Relaxed surfaces of SiBeV2Fe4 (R-3m)

Miller indices refer to the conventional cell with roughly a = 3.9 Å, c = 19.1 Å. A slab's termination, or an adsorbate's site, needn't be the most stable one. Unless it was free, the lattice is the bulk crystal's, which may come from another functional.

A (01-18) slab (6 Be, 24 Fe, 6 Si and 12 V atoms), relaxed in r2SCAN:
48
Lattice="3.8891 0 0 0 11.0024 0 0 0 24.3717" pbc="T T F"
Si 0 5.503 7.219
V 0 2.801 7.303
Be 0 0.001 7.404
Fe 1.945 1.306 7.382
Fe 1.945 4.192 7.407
Fe 1.945 6.814 7.418
V 0 8.204 7.378
Fe 1.945 9.695 7.394
Fe 0 1.4 9.238
Si 1.945 2.753 9.248
V 1.945 10.956 9.199
Fe 0 4.123 9.26
V 1.945 5.546 9.312
Fe 0 6.897 9.278
Be 1.945 8.254 9.259
Fe 0 9.597 9.251
Si 0 0.004 11.202
Fe 1.945 1.383 11.205
V 0 2.789 11.246
Fe 1.945 4.133 11.225
Be 0 5.507 11.229
Fe 1.945 6.88 11.228
V 0 8.223 11.181
Fe 1.945 9.626 11.217
Fe 0 1.383 13.144
Be 1.945 2.756 13.142
Fe 0 4.13 13.147
V 1.945 5.474 13.125
V 1.945 0.04 13.19
Fe 0 6.88 13.167
Si 1.945 8.259 13.17
Fe 0 9.64 13.154
Be 0 0.009 15.113
Fe 1.945 1.366 15.093
V 0 2.717 15.06
Fe 1.945 4.14 15.112
Si 0 5.51 15.123
Fe 1.945 6.863 15.134
Fe 1.945 9.668 15.121
V 0 8.309 15.172
V 1.945 0.059 16.994
Fe 0 1.449 16.954
Fe 0 4.071 16.965
Fe 0 6.957 16.99
Be 1.945 8.262 16.968
Fe 0 9.57 16.978
V 1.945 5.462 17.069
Si 1.945 2.76 17.153

A (11-20) slab (6 Be, 24 Fe, 6 Si and 12 V atoms), relaxed in r2SCAN:
48
Lattice="6.736 0 0 2.2453 6.3551 0 0 0 24.2826" pbc="T T F"
Si 0 0 7.173
V 2.222 1.617 7.293
V 6.759 4.738 7.293
Fe 4.537 0.833 7.354
Fe 6.684 2.352 7.362
Be 4.491 3.178 7.355
Fe 2.298 4.003 7.362
Fe 4.444 5.522 7.354
Si 3.368 0 9.203
Fe 1.13 0.81 9.208
V 5.608 1.631 9.216
Fe 3.347 2.382 9.217
Be 1.123 3.178 9.216
Fe 5.635 3.973 9.217
V 3.373 4.724 9.216
Fe 7.851 5.545 9.208
Si 0 0 11.171
Fe 4.487 0.792 11.169
V 2.241 1.64 11.168
Fe 6.737 2.389 11.179
Be 4.491 3.178 11.172
Fe 2.244 3.966 11.179
V 6.74 4.715 11.168
Fe 4.494 5.563 11.169
Si 3.368 0 13.112
Fe 1.119 0.792 13.113
V 5.609 1.64 13.115
Fe 3.369 2.389 13.103
Be 1.123 3.178 13.111
Fe 5.612 3.966 13.103
V 3.372 4.715 13.115
Fe 7.862 5.563 13.113
Si 0 0 15.079
Fe 4.498 0.81 15.075
V 2.24 1.631 15.066
Fe 6.715 2.382 15.066
Be 4.491 3.178 15.067
Fe 2.267 3.973 15.066
V 6.741 4.724 15.066
Fe 4.483 5.545 15.075
Fe 1.169 0.833 16.929
Fe 3.316 2.352 16.921
Be 1.123 3.178 16.928
Fe 5.666 4.003 16.921
Fe 7.812 5.522 16.929
V 5.591 1.617 16.989
V 3.391 4.738 16.989
Si 3.368 0 17.109

A (0001) slab (2 Be, 8 Fe, 2 Si and 4 V atoms), relaxed in r2SCAN with the first 6 atoms held:
16
Lattice="3.8891 0 0 -1.9445 3.368 0 0 0 26.4247" pbc="T T F"
Fe 0 2.245 11.199
Si 0 0 11.994
Fe 1.945 1.123 12.79
V 0 2.245 13.635
Fe 0 0 14.383
Be 1.945 1.123 15.172
V 0 0 7.365
Fe 1.945 1.123 8.081
Be 0 2.245 8.794
Fe 0 0 9.557
V 1.945 1.123 10.373
Fe 0 2.245 15.932
V 0 0 16.751
Fe 1.945 1.123 17.56
Si 0 2.245 18.308
Fe 0 0 18.979

A (01-15) slab (10 Be, 40 Fe, 10 Si and 20 V atoms), relaxed in r2SCAN:
80
Lattice="3.8891 0 0 0 16.9585 0 0 0 27.1815" pbc="T T F"
Be 0 7.011 7.499
Fe 1.945 5.792 7.728
Fe 0 14.224 7.685
V 0 4.408 7.994
V 1.945 12.858 8.07
Fe 1.945 3.06 8.358
Fe 0 11.534 8.365
Si 0 1.742 8.463
Si 1.945 10.204 8.462
Fe 1.945 0.474 8.883
Fe 0 8.977 8.876
V 1.945 7.595 9.014
V 0 16.041 9.125
Fe 1.945 14.697 9.441
Fe 0 6.202 9.51
Be 1.945 4.907 9.832
Be 0 13.387 9.818
Fe 0 3.571 10.143
Fe 1.945 12.052 10.15
V 1.945 2.266 10.468
V 0 10.727 10.493
Fe 0 0.894 10.758
Fe 1.945 9.394 10.769
Si 0 8.03 11.037
Si 1.945 16.522 11.042
Fe 0 15.184 11.346
Fe 1.945 6.71 11.363
V 0 5.327 11.667
V 1.945 13.804 11.66
Fe 1.945 4.017 12.027
Fe 0 12.508 12.029
Be 0 2.688 12.344
Be 1.945 11.162 12.358
Fe 1.945 1.344 12.652
Fe 0 9.833 12.662
V 0 0.052 12.98
V 1.945 8.517 12.976
Fe 0 7.154 13.267
Fe 1.945 15.623 13.263
Si 1.945 5.81 13.591
Si 0 14.289 13.591
Fe 0 4.467 13.914
Fe 1.945 12.956 13.918
V 1.945 3.103 14.206
V 0 11.568 14.202
Fe 0 1.787 14.52
Fe 1.945 10.276 14.53
Be 1.945 0.458 14.824
Be 0 8.932 14.838
Fe 1.945 7.603 15.154
Fe 0 16.071 15.153
V 0 6.294 15.514
V 1.945 14.774 15.522
Fe 1.945 4.91 15.819
Fe 0 13.394 15.835
Si 0 3.59 16.144
Si 1.945 12.057 16.14
Fe 1.945 2.227 16.413
Fe 0 10.726 16.424
V 0 0.893 16.689
V 1.945 9.354 16.713
Fe 0 8.049 17.039
Fe 1.945 16.527 17.032
Be 1.945 6.714 17.35
Be 0 15.192 17.364
Fe 0 5.419 17.671
Fe 1.945 13.881 17.74
V 0 12.537 18.056
V 1.945 4.025 18.168
Fe 0 2.644 18.306
Fe 1.945 11.146 18.299
Si 1.945 1.416 18.719
Si 0 9.878 18.718
Fe 0 0.087 18.816
Fe 1.945 8.56 18.823
V 1.945 15.72 19.112
V 0 7.212 19.188
Fe 1.945 5.828 19.453
Fe 0 14.355 19.496
Be 0 4.61 19.682

A (01-12) slab (4 Be, 16 Fe, 4 Si and 8 V atoms), relaxed in r2SCAN with the first 12 atoms held:
32
Lattice="3.8891 0 0 0 6.7401 0 0 0 26.4876" pbc="T T F"
Fe 0 2.244 11.265
Fe 1.945 5.62 11.267
Be 1.945 1.126 12.061
Si 0 4.496 12.061
Fe 0 0.008 12.856
Fe 1.945 3.372 12.854
V 0 2.201 13.631
V 1.945 5.669 13.666
Fe 1.945 1.122 14.441
Fe 0 4.498 14.443
Be 0 0.004 15.236
Si 1.945 3.374 15.236
V 1.945 1.161 7.424
V 0 4.426 7.42
Fe 0 0.023 8.16
Fe 1.945 3.356 8.174
Si 1.945 5.624 8.733
Be 0 2.241 8.871
Fe 1.945 1.137 9.646
Fe 0 4.485 9.643
V 0 0.038 10.5
V 1.945 3.332 10.489
Fe 0 2.25 16.019
Fe 1.945 5.63 15.982
V 1.945 1.091 16.863
V 0 4.541 16.869
Fe 1.945 3.391 17.648
Fe 0 6.73 17.627
Be 1.945 5.618 18.23
Si 0 2.261 18.404
Fe 1.945 1.06 19.017
Fe 0 4.58 18.994

A (11-23) slab (12 Be, 48 Fe, 12 Si and 24 V atoms), relaxed in r2SCAN:
96
Lattice="6.7401 0 0 2.244 13.2839 0 0 0 25.7166" pbc="T T F"
Be 4.532 11.689 7.525
Fe 3.311 0.434 7.699
V 4.463 2.56 7.821
Fe 4.382 6.967 7.753
V 5.537 9.204 7.816
Fe 6.659 11.396 8.047
Si 5.63 0.125 8.094
Fe 5.569 4.799 8.065
Si 6.755 6.805 8.094
Fe 6.673 2.205 8.488
Fe 7.765 8.866 8.498
V 1.147 4.4 8.647
V 2.242 11 8.654
Fe 3.382 13.108 8.847
Fe 2.227 6.513 8.902
Be 2.229 1.91 9.166
Be 3.325 8.545 9.187
Fe 3.363 3.963 9.326
Fe 4.464 10.574 9.363
V 5.566 12.703 9.607
V 4.43 6.054 9.655
Fe 4.48 1.526 9.811
Fe 5.574 8.157 9.821
Si 5.627 3.607 10.05
Si 6.734 10.246 10.069
Fe 6.757 5.681 10.287
Fe 7.888 12.326 10.285
V 6.789 1.125 10.51
V 7.901 7.77 10.517
Fe 1.143 3.25 10.719
Fe 2.256 9.883 10.746
Be 2.244 5.326 10.983
Be 3.373 11.965 10.979
Fe 2.242 0.773 11.245
Fe 3.352 7.416 11.272
V 3.32 2.86 11.435
V 4.434 9.494 11.465
Fe 4.498 4.926 11.719
Fe 5.617 11.571 11.711
Si 4.5 0.375 11.935
Si 5.62 7.025 11.942
Fe 5.623 2.465 12.14
Fe 6.736 9.107 12.16
V 6.801 4.549 12.396
V 7.919 11.189 12.404
Fe 1.127 6.64 12.636
Fe 2.257 13.279 12.625
Be 1.133 2.087 12.846
Be 2.241 8.729 12.871
Fe 2.247 4.176 13.08
Fe 3.361 10.821 13.092
V 3.313 6.267 13.321
V 4.44 12.911 13.313
Fe 3.378 1.709 13.556
Fe 4.491 8.351 13.577
Si 4.494 3.791 13.774
Si 5.614 10.441 13.781
Fe 5.616 5.89 13.998
Fe 6.741 12.529 14.006
V 5.68 1.322 14.252
V 6.794 7.955 14.282
Fe 6.762 3.4 14.445
Fe 7.872 10.043 14.472
Be 1.13 5.49 14.734
Be 2.245 12.134 14.737
Fe 1.119 0.933 14.971
Fe 2.231 7.565 14.998
V 2.213 3.046 15.2
V 3.326 9.691 15.207
Fe 3.357 5.135 15.429
Fe 4.47 11.774 15.432
Si 3.38 0.57 15.648
Si 4.487 7.209 15.666
Fe 4.54 2.658 15.896
Fe 5.634 9.289 15.905
V 5.684 4.762 16.062
V 6.792 11.397 16.11
Fe 5.65 0.242 16.354
Fe 6.751 6.852 16.391
Be 6.789 2.271 16.529
Be 7.885 8.906 16.55
Fe 1.147 4.302 16.814
Fe 2.236 10.991 16.869
V 2.227 6.416 17.07
V 3.376 13.099 17.063
Fe 2.349 1.95 17.219
Fe 3.441 8.611 17.228
Si 3.359 4.011 17.623
Si 4.485 10.691 17.623
Fe 4.545 6.016 17.652
Fe 5.699 12.703 17.669
V 4.577 1.611 17.901
V 5.651 8.256 17.896
Fe 5.733 3.849 17.964
Fe 6.804 10.382 18.017
Be 7.826 12.41 18.191
